Relaxed crystal structures

Cd2Al2S5 (R3m), relaxed in r2SCAN+rVV10:
{"group": "R3m", "cell": {"a": 3.895, "c": 43.381}, "sites": [["Cd", "3a", 0, 0, 0], ["Cd", "3a", 0, 0, 0.1625], ["Al", "3a", 0, 0, 0.4145], ["Al", "3a", 0, 0, 0.5813], ["S", "3a", 0, 0, 0.0813], ["S", "3a", 0, 0, 0.2207], ["S", "3a", 0, 0, 0.3577], ["S", "3a", 0, 0, 0.4715], ["S", "3a", 0, 0, 0.9419]]}

Cd2Ga2Se5 (R3m), relaxed in r2SCAN+rVV10:
{"group": "R3m", "cell": {"a": 3.987, "c": 49.371}, "sites": [["Cd", "3a", 0, 0, 0], ["Cd", "3a", 0, 0, 0.1731], ["Ga", "3a", 0, 0, 0.4076], ["Ga", "3a", 0, 0, 0.5868], ["Se", "3a", 0, 0, 0.0932], ["Se", "3a", 0, 0, 0.2279], ["Se", "3a", 0, 0, 0.3587], ["Se", "3a", 0, 0, 0.4834], ["Se", "3a", 0, 0, 0.9484]]}

Zn2Ga2S5 (R3m), relaxed in r2SCAN+rVV10:
{"group": "R3m", "cell": {"a": 3.696, "c": 44.506}, "sites": [["Zn", "3a", 0, 0, 0], ["Zn", "3a", 0, 0, 0.1707], ["Ga", "3a", 0, 0, 0.4062], ["Ga", "3a", 0, 0, 0.5858], ["S", "3a", 0, 0, 0.0926], ["S", "3a", 0, 0, 0.2258], ["S", "3a", 0, 0, 0.3547], ["S", "3a", 0, 0, 0.4873], ["S", "3a", 0, 0, 0.9501]]}

Cd2In2S5 (R3m), relaxed in r2SCAN+rVV10:
{"group": "R3m", "cell": {"a": 4.128, "c": 44.3}, "sites": [["Cd", "3a", 0, 0, 0], ["Cd", "3a", 0, 0, 0.161], ["In", "3a", 0, 0, 0.4116], ["In", "3a", 0, 0, 0.5806], ["S", "3a", 0, 0, 0.0875], ["S", "3a", 0, 0, 0.2192], ["S", "3a", 0, 0, 0.3535], ["S", "3a", 0, 0, 0.4759], ["S", "3a", 0, 0, 0.9437]]}

Cd2In2Se5 (R3m), relaxed in r2SCAN+rVV10:
{"group": "R3m", "cell": {"a": 4.178, "c": 49.479}, "sites": [["Cd", "3a", 0, 0, 0], ["Cd", "3a", 0, 0, 0.1694], ["In", "3a", 0, 0, 0.4084], ["In", "3a", 0, 0, 0.585], ["Se", "3a", 0, 0, 0.0954], ["Se", "3a", 0, 0, 0.2246], ["Se", "3a", 0, 0, 0.3555], ["Se", "3a", 0, 0, 0.4834], ["Se", "3a", 0, 0, 0.9483]]}

Cd2Ga2S5 (R3m), relaxed in r2SCAN+rVV10:
{"group": "R3m", "cell": {"a": 3.818, "c": 46.464}, "sites": [["Cd", "3a", 0, 0, 0], ["Cd", "3a", 0, 0, 0.171], ["Ga", "3a", 0, 0, 0.4088], ["Ga", "3a", 0, 0, 0.5858], ["S", "3a", 0, 0, 0.0919], ["S", "3a", 0, 0, 0.2273], ["S", "3a", 0, 0, 0.3592], ["S", "3a", 0, 0, 0.4814], ["S", "3a", 0, 0, 0.9476]]}

Zn2In2Se5 (R3m), relaxed in r2SCAN+rVV10:
{"group": "R3m", "cell": {"a": 4.03, "c": 48.188}, "sites": [["Zn", "3a", 0, 0, 0], ["Zn", "3a", 0, 0, 0.1702], ["In", "3a", 0, 0, 0.406], ["In", "3a", 0, 0, 0.5856], ["Se", "3a", 0, 0, 0.0967], ["Se", "3a", 0, 0, 0.2236], ["Se", "3a", 0, 0, 0.3519], ["Se", "3a", 0, 0, 0.4888], ["Se", "3a", 0, 0, 0.9512]]}
